Relaxed structures from a DFT study of Cu on Ga's site at the Ga core of the 90° Shockley partial in GaAs (F-43m)

They can include metastable forms and reference structures, such as a clean host or a free molecule. Learned potentials proposed many of the starting structures, and made any amorphous part.

The defect in the dipole's cell (As288CuGa287), relaxed in r2SCAN:
576
Lattice="19.6274 -19.6999 0.0151 21.968 19.6999 -0.0305 0 0 16.0337" pbc="T T T"
As 20.447 -16.823 0.011
Ga 22.741 -15.995 0.013
As 15.685 -13.529 0.01
As 22.636 -13.539 0.007
Ga 18.008 -12.708 0.011
As 10.981 -10.253 0.022
As 17.974 -10.248 0.009
Ga 20.295 -9.433 0.006
As 20.327 -6.974 0.007
As 27.206 -6.994 -0.001
Ga 22.645 -6.153 0.002
Ga 29.509 -6.203 0.019
Ga 8.595 -6.124 0.018
Ga 15.703 -6.135 0.005
As 8.503 -3.667 0.017
As 15.827 -3.676 0.006
As 22.763 -3.692 0.002
As 29.562 -3.744 0.012
Ga 3.812 -2.868 0.014
Ga 18.186 -2.862 0.004
Ga 25.082 -2.864 -0.007
As 18.516 -0.417 0.007
Ga 1.111 0.417 0.021
As 35.449 2.83 0.003
As 21.113 2.874 0.003
As 14.166 3.08 0.028
Ga 23.45 3.708 -0.004
Ga 37.763 3.714 -0.013
Ga 16.495 3.766 0.002
As 30.6 6.106 0.03
As 16.691 6.198 0.009
As 23.573 6.162 -0.002
Ga 12.191 6.966 0.009
Ga 18.987 6.991 -0.006
Ga 25.904 6.975 0.002
Ga 32.939 6.959 -0.001
As 12.144 9.405 -0.014
As 19.02 9.44 0.001
As 25.943 9.436 -0.002
Ga 14.431 10.216 0.024
Ga 21.316 10.265 -0.008
Ga 28.269 10.258 0.01
As 21.28 12.721 -0.01
As 28.245 12.722 -0.006
Ga 16.689 13.471 -0.01
Ga 23.583 13.543 -0.013
As 23.474 16 -0.022
Ga 18.85 16.804 -0.021
As 3.452 -0.417 0.078
Ga 7.922 0.396 0.06
Ga 30.582 3.621 0.085
As 14.405 12.655 0.065
Ga 31.871 -3.013 0.214
Ga 13.832 0.647 0.266
As 32.428 -0.623 0.723
Ga 11.574 0.553 1.36
As 34.722 -0.612 1.741
Ga 12.178 -6.057 1.945
As 12.236 -3.577 1.858
As 28.787 -0.474 1.948
Ga 24.316 0.426 1.932
As 11.074 2.869 1.866
Ga 8.733 6.994 1.94
As 16.99 -16.813 2.011
Ga 19.297 -15.983 2.015
As 19.179 -13.531 2.012
As 26.067 -13.507 1.985
Ga 14.475 -12.743 2.016
Ga 21.486 -12.714 2.008
As 14.469 -10.262 2.01
As 21.446 -10.259 2.006
As 28.321 -10.27 1.986
Ga 30.631 -9.515 2
Ga 9.816 -9.392 2.03
Ga 16.805 -9.431 2.015
Ga 23.749 -9.435 2.005
As 30.61 -7.084 2.007
As 16.842 -6.963 2.02
As 23.773 -6.982 2.005
As 9.827 -6.902 2.018
Ga 26.078 -6.177 2
Ga 19.179 -6.15 2.012
As 5.025 -3.672 2.026
As 19.303 -3.689 2.018
As 26.166 -3.719 1.998
Ga 35.105 -3.031 2.007
Ga 21.64 -2.857 2.002
Ga 28.469 -2.933 2.013
Ga 14.672 -2.794 1.986
As 21.961 -0.408 1.985
Ga 17.454 0.433 2.019
Ga 39.275 0.434 1.97
As 4.264 2.87 1.999
As 17.638 2.89 1.99
As 24.622 2.873 1.987
Ga 34.156 3.577 2.008
Ga 19.959 3.701 1.998
Ga 26.997 3.67 1.997
Ga 6.523 3.754 1.959
Cu 13.223 3.853 2.034
As 27.082 6.139 2
As 34.103 6.076 1.995
As 13.332 6.169 1.991
As 20.11 6.155 2
Ga 29.432 6.943 2.04
Ga 15.565 7.035 2.012
Ga 22.421 6.985 2.001
As 22.466 9.444 2
As 29.46 9.43 2.014
As 15.595 9.46 2.025
Ga 17.881 10.26 2.007
Ga 24.781 10.269 2.001
As 17.838 12.704 2.006
As 24.759 12.731 1.995
Ga 20.121 13.533 1.995
Ga 27.077 13.566 2.001
As 20.008 15.985 1.983
Ga 22.288 16.82 1.98
As 21.961 19.277 1.984
Ga 32.892 -6.299 2.114
Ga 7.348 -2.801 2.064
As 15.152 -0.37 2.071
Ga 4.658 0.419 2.063
As 31.706 2.774 2.137
As 32.854 -3.867 2.239
As 7.043 -0.346 2.202
Ga 31.031 0.4 2.453
As 11.756 -0.397 3.669
Ga 11.182 -2.776 3.923
As 38.077 -0.425 3.913
Ga 27.64 0.406 3.902
Ga 35.693 0.418 3.879
Ga 9.955 3.793 3.902
As 9.895 6.223 3.927
As 20.454 -16.822 4.016
Ga 22.748 -15.994 4.018
As 15.681 -13.541 4.014
As 22.632 -13.544 4.011
Ga 18.006 -12.716 4.013
Ga 24.925 -12.725 4.002
As 10.982 -10.263 4.027
As 17.976 -10.258 4.013
As 24.875 -10.278 4.005
Ga 27.173 -9.485 3.992
Ga 13.307 -9.389 4.006
Ga 20.296 -9.44 4.01
As 20.33 -6.982 4.01
As 27.163 -7.05 4.003
As 13.324 -6.902 3.985
Ga 29.471 -6.336 4.009
Ga 22.643 -6.154 4.006
Ga 15.679 -6.105 4.02
Ga 8.67 -6.011 4.029
As 29.46 -3.919 4
As 36.237 -3.761 4.031
As 22.759 -3.698 4.002
As 15.771 -3.638 4.031
As 8.694 -3.506 4.034
Ga 3.786 -2.879 4.019
Ga 25.073 -2.877 3.997
Ga 18.152 -2.841 4.015
As 3.448 -0.423 4.015
As 25.341 -0.422 3.972
Ga 1.132 0.423 3.993
Ga 20.846 0.424 4.015
As 28.141 2.829 4.024
As 14.165 2.9 3.957
As 21.12 2.876 3.992
As 35.419 2.861 3.996
As 7.637 2.998 3.968
Ga 16.483 3.692 3.991
Ga 23.459 3.702 3.99
Ga 37.76 3.702 3.977
As 16.664 6.146 4.006
As 23.585 6.163 3.998
Ga 32.94 6.945 4.008
Ga 12.2 6.998 3.967
Ga 18.965 6.961 4.005
Ga 25.917 6.985 4.001
As 12.144 9.434 4.006
As 19.008 9.416 4.006
As 25.965 9.455 4
Ga 14.443 10.206 4.038
Ga 21.304 10.25 4.005
Ga 28.296 10.297 4.01
As 21.271 12.707 4
As 28.303 12.78 4
Ga 16.69 13.489 4.019
Ga 23.572 13.532 3.997
As 23.456 15.987 3.986
Ga 18.852 16.823 3.98
As 18.491 -0.396 4.062
Ga 14.031 0.445 4.082
Ga 30.565 3.613 4.132
As 30.594 6.098 4.073
As 14.424 12.634 4.08
Ga 31.668 -3.04 4.242
Ga 8.082 0.601 4.288
As 31.15 -0.636 4.77
Ga 10.308 0.59 5.344
As 28.846 -0.621 5.762
As 34.776 -0.475 5.927
Ga 39.253 0.422 5.927
As 10.954 2.912 5.917
Ga 8.737 6.99 5.946
As 16.967 -16.822 6.015
Ga 19.282 -15.994 6.018
As 19.169 -13.539 6.02
As 26.067 -13.507 6.015
Ga 14.513 -12.701 6.019
Ga 21.479 -12.723 6.016
As 21.438 -10.267 6.016
As 28.322 -10.268 5.994
As 14.488 -10.235 6.006
Ga 30.622 -9.488 6.022
Ga 9.816 -9.397 6.031
Ga 16.82 -9.422 6.015
Ga 23.74 -9.445 6.006
As 30.607 -7.056 6.036
As 16.855 -6.962 6.009
As 23.758 -6.995 6.011
As 9.827 -6.908 6.03
Ga 26.063 -6.206 6.008
Ga 12.175 -6.062 6.012
Ga 19.189 -6.148 6.012
As 26.126 -3.758 6.01
As 4.999 -3.702 6.015
As 19.312 -3.692 6.006
As 12.227 -3.579 6.013
Ga 28.424 -3.026 5.985
Ga 21.648 -2.862 6.007
Ga 35.078 -2.94 6.018
Ga 7.305 -2.816 6.016
As 21.971 -0.414 6.01
Ga 24.292 0.438 5.993
As 4.264 2.877 6.001
As 17.654 2.872 5.995
As 24.603 2.883 6.003
Ga 13.253 3.7 6.02
Ga 19.98 3.689 5.995
Ga 26.962 3.698 5.999
Ga 34.236 3.693 6.038
Ga 6.537 3.754 6.001
As 20.113 6.147 6.007
As 13.26 6.155 5.995
As 27.071 6.158 6.012
As 34.157 6.154 6.011
Ga 15.552 6.96 6.018
Ga 22.425 6.975 6.003
Ga 29.416 6.971 6.048
As 15.574 9.404 6.038
As 22.465 9.434 6.006
As 29.454 9.447 6.023
Ga 17.867 10.223 6.011
Ga 24.78 10.255 6.005
As 17.839 12.67 6.01
As 24.749 12.715 5.999
Ga 20.116 13.531 6.002
Ga 27.065 13.544 5.998
As 20.006 15.99 5.989
Ga 22.289 16.827 5.989
As 21.978 19.287 5.963
Ga 32.899 -6.285 6.093
Ga 14.636 -2.784 6.062
As 6.752 -0.404 6.091
Ga 4.475 0.412 6.052
Ga 17.306 0.425 6.071
As 32.866 -3.851 6.173
As 14.921 -0.338 6.208
As 31.907 2.827 6.152
Ga 32.549 0.446 6.459
As 10.198 -0.398 7.646
Ga 10.814 -2.784 7.917
As 25.496 -0.42 7.936
Ga 27.889 0.419 7.896
Ga 35.931 0.394 7.882
Ga 9.873 3.77 7.925
As 20.446 -16.823 8.021
Ga 22.741 -15.995 8.016
As 15.687 -13.53 8.027
As 22.637 -13.539 8.018
Ga 18.01 -12.708 8.027
Ga 24.921 -12.682 8.007
As 10.981 -10.254 8.039
As 17.975 -10.247 8.025
As 24.887 -10.238 8.011
Ga 13.317 -9.42 8.016
Ga 20.296 -9.432 8.021
Ga 27.192 -9.443 7.997
As 20.326 -6.973 8.022
As 27.205 -6.993 8.013
As 13.357 -6.949 7.993
Ga 22.644 -6.152 8.018
Ga 29.507 -6.201 8.032
Ga 8.594 -6.121 8.035
Ga 15.706 -6.142 8.02
As 36.228 -3.79 8.005
As 8.502 -3.665 8.035
As 15.831 -3.687 8.015
As 22.761 -3.69 8.016
As 29.561 -3.742 8.028
Ga 3.81 -2.866 8.03
Ga 18.188 -2.865 8.017
Ga 25.081 -2.864 8.009
As 18.525 -0.42 8.013
As 38.228 -0.433 7.965
Ga 1.109 0.417 8.036
Ga 20.844 0.423 7.999
As 35.45 2.83 8.021
As 7.633 2.873 7.996
As 21.121 2.873 8.006
As 28.174 2.858 7.982
As 14.367 2.991 8.047
Ga 23.455 3.707 8.006
Ga 37.765 3.713 8.005
Ga 16.64 3.754 8.021
As 30.599 6.105 8.047
As 9.85 6.203 7.957
As 16.71 6.189 8.023
As 23.575 6.162 8.013
Ga 12.146 6.983 7.988
Ga 19.001 6.993 8.015
Ga 25.905 6.975 8.018
Ga 32.938 6.958 8.017
As 12.136 9.413 8.002
As 19.022 9.44 8.019
As 25.944 9.436 8.015
Ga 14.431 10.208 8.041
Ga 21.318 10.265 8.011
Ga 28.27 10.259 8.027
As 21.28 12.721 8.007
As 28.245 12.722 8.011
Ga 16.688 13.467 8.007
Ga 23.582 13.544 8.005
As 23.473 16 7.995
Ga 18.849 16.802 7.996
As 3.448 -0.415 8.091
Ga 7.909 0.393 8.073
Ga 30.579 3.621 8.101
As 14.404 12.648 8.085
Ga 31.87 -3.012 8.232
Ga 13.892 0.609 8.296
As 32.427 -0.622 8.741
Ga 11.647 0.604 9.32
As 34.722 -0.611 9.758
As 12.243 -3.575 9.871
Ga 24.318 0.427 9.949
As 10.968 2.926 9.906
As 16.995 -16.812 10.027
Ga 19.303 -15.982 10.031
As 19.182 -13.531 10.028
As 26.053 -13.507 10
Ga 14.477 -12.744 10.033
Ga 21.49 -12.715 10.024
As 14.471 -10.264 10.027
As 21.448 -10.259 10.023
As 28.311 -10.258 10.002
Ga 30.618 -9.505 10.014
Ga 9.816 -9.391 10.047
Ga 16.807 -9.432 10.033
Ga 23.751 -9.436 10.021
As 30.606 -7.077 10.023
As 16.843 -6.964 10.039
As 23.772 -6.982 10.021
As 9.829 -6.9 10.034
Ga 26.078 -6.179 10.016
Ga 12.18 -6.055 9.961
Ga 19.18 -6.15 10.029
As 5.024 -3.671 10.043
As 19.304 -3.688 10.035
As 26.165 -3.72 10.014
Ga 35.105 -3.031 10.024
Ga 21.641 -2.855 10.019
Ga 28.468 -2.932 10.029
Ga 14.686 -2.814 10
As 28.784 -0.474 9.964
As 21.964 -0.406 10.001
Ga 17.499 0.411 10.049
Ga 39.276 0.434 9.988
As 4.24 2.869 10.011
As 17.716 2.869 10.025
As 24.618 2.875 10.005
Ga 34.156 3.576 10.025
Ga 20.014 3.701 10.023
Ga 26.995 3.67 10.015
Ga 6.491 3.753 9.97
Ga 13.204 3.824 9.995
As 27.083 6.139 10.017
As 34.103 6.076 10.012
As 13.271 6.242 10.016
As 20.125 6.156 10.019
Ga 8.71 7.011 9.957
Ga 15.575 6.986 10.026
Ga 22.431 6.988 10.019
As 15.581 9.423 10.041
As 22.47 9.446 10.017
As 29.461 9.43 10.031
Ga 17.87 10.243 10.024
Ga 24.784 10.271 10.018
As 17.831 12.691 10.023
As 24.76 12.732 10.012
Ga 20.116 13.526 10.013
Ga 27.078 13.568 10.018
As 20.005 15.98 10
Ga 22.285 16.818 9.997
As 21.962 19.276 10.002
Ga 32.891 -6.299 10.13
Ga 7.345 -2.797 10.08
As 15.213 -0.407 10.085
Ga 4.649 0.421 10.079
Ga 29.432 6.944 10.057
As 7.029 -0.344 10.216
As 31.705 2.775 10.154
As 32.853 -3.867 10.255
Ga 31.029 0.4 10.469
As 11.761 -0.372 11.645
Ga 11.193 -2.757 11.93
As 38.077 -0.426 11.93
Ga 27.639 0.406 11.92
Ga 35.694 0.419 11.896
Ga 9.847 3.804 11.921
As 20.454 -16.822 12.037
Ga 22.749 -15.994 12.041
As 15.683 -13.541 12.031
As 22.632 -13.544 12.032
Ga 18.008 -12.717 12.031
Ga 24.925 -12.725 12.025
As 10.983 -10.263 12.043
As 17.977 -10.258 12.031
As 24.874 -10.278 12.025
Ga 27.17 -9.484 12.017
Ga 13.308 -9.39 12.022
Ga 20.298 -9.44 12.028
As 20.33 -6.982 12.028
As 27.162 -7.049 12.022
As 13.327 -6.903 12
Ga 29.469 -6.334 12.028
Ga 22.644 -6.154 12.024
Ga 15.683 -6.109 12.042
Ga 8.674 -6.005 12.044
As 29.459 -3.918 12.017
As 36.236 -3.763 12.047
As 22.759 -3.698 12.02
As 8.7 -3.497 12.047
Ga 3.786 -2.878 12.036
Ga 25.073 -2.877 12.015
Ga 18.16 -2.845 12.038
As 3.45 -0.421 12.037
As 25.34 -0.422 11.99
Ga 1.132 0.422 12.013
Ga 20.866 0.423 12.042
As 28.14 2.83 12.042
As 14.285 2.861 11.959
As 21.132 2.875 12.033
As 35.421 2.861 12.012
As 7.57 2.992 11.997
Ga 16.573 3.688 12.019
Ga 23.468 3.704 12.019
Ga 37.763 3.702 11.994
As 16.678 6.143 12.028
As 9.851 6.233 11.952
As 23.59 6.165 12.018
Ga 32.94 6.945 12.025
Ga 12.139 7.025 12.014
Ga 18.976 6.963 12.021
Ga 25.921 6.987 12.019
As 19.009 9.416 12.023
As 12.13 9.451 12.023
As 25.967 9.457 12.017
Ga 21.306 10.252 12.021
Ga 28.299 10.3 12.027
As 21.271 12.708 12.016
As 28.306 12.784 12.016
Ga 16.688 13.486 12.035
Ga 23.572 13.533 12.013
As 23.456 15.988 12.003
Ga 18.851 16.821 11.997
As 15.779 -3.642 12.053
As 18.519 -0.401 12.096
Ga 14.056 0.389 12.07
Ga 30.564 3.613 12.149
As 30.594 6.099 12.09
Ga 14.439 10.199 12.052
As 14.422 12.629 12.094
Ga 31.667 -3.039 12.258
Ga 8.07 0.603 12.296
As 31.149 -0.635 12.786
Ga 10.312 0.599 13.321
As 28.846 -0.621 13.779
As 34.776 -0.475 13.943
Ga 39.253 0.423 13.945
As 10.934 2.921 13.886
Ga 13.223 3.72 13.948
As 16.968 -16.822 14.033
Ga 19.283 -15.994 14.038
As 19.17 -13.539 14.039
As 26.064 -13.506 14.044
Ga 14.513 -12.701 14.035
Ga 21.48 -12.723 14.037
As 21.438 -10.267 14.035
As 28.32 -10.268 14.021
As 14.489 -10.235 14.023
Ga 9.817 -9.395 14.047
Ga 16.82 -9.422 14.034
Ga 23.741 -9.446 14.027
As 16.856 -6.962 14.031
As 23.759 -6.995 14.03
As 9.829 -6.904 14.045
Ga 26.064 -6.206 14.028
Ga 12.179 -6.059 14.024
Ga 19.19 -6.15 14.031
As 26.127 -3.759 14.028
As 5.001 -3.7 14.031
As 19.314 -3.694 14.03
As 12.235 -3.573 14.019
Ga 28.425 -3.027 14.003
Ga 21.65 -2.863 14.028
Ga 35.078 -2.939 14.034
Ga 7.309 -2.817 14.031
As 21.978 -0.415 14.038
Ga 24.297 0.438 14.016
As 4.258 2.876 14.037
As 24.606 2.883 14.029
Ga 19.974 3.692 14.035
Ga 26.965 3.699 14.02
Ga 6.53 3.755 14.04
As 20.115 6.15 14.026
As 13.254 6.171 13.998
As 27.072 6.159 14.031
As 34.157 6.155 14.028
Ga 8.735 6.99 13.99
Ga 15.55 6.965 14.032
Ga 22.427 6.976 14.021
As 22.466 9.435 14.022
As 29.455 9.449 14.039
Ga 17.866 10.225 14.027
Ga 24.781 10.256 14.021
As 17.839 12.672 14.026
As 24.751 12.716 14.015
Ga 20.116 13.532 14.018
Ga 27.066 13.545 14.013
As 20.006 15.99 14.005
Ga 22.289 16.827 14.006
As 21.978 19.287 13.982
Ga 30.619 -9.485 14.051
As 30.606 -7.053 14.055
Ga 32.899 -6.285 14.107
Ga 14.644 -2.774 14.082
As 6.761 -0.404 14.113
Ga 4.479 0.414 14.076
Ga 17.32 0.43 14.09
As 17.643 2.879 14.054
Ga 34.236 3.693 14.054
Ga 29.417 6.973 14.066
As 15.573 9.408 14.053
As 32.866 -3.851 14.187
As 14.929 -0.317 14.228
As 31.907 2.827 14.168
Ga 32.548 0.446 14.475
As 10.21 -0.416 15.63
Ga 10.821 -2.801 15.927
Ga 27.892 0.418 15.915
Ga 35.93 0.394 15.899
Ga 9.948 3.753 15.946
Ga 24.921 -12.682 16.033
As 24.888 -10.238 16.032
Ga 13.317 -9.417 16.032
Ga 27.195 -9.444 16.024
As 13.356 -6.945 16.009
As 36.228 -3.788 16.021
As 25.5 -0.421 15.956
As 38.227 -0.432 15.982
Ga 20.838 0.425 16.021
As 7.675 2.872 16.026
As 28.178 2.858 16
As 9.883 6.189 15.982
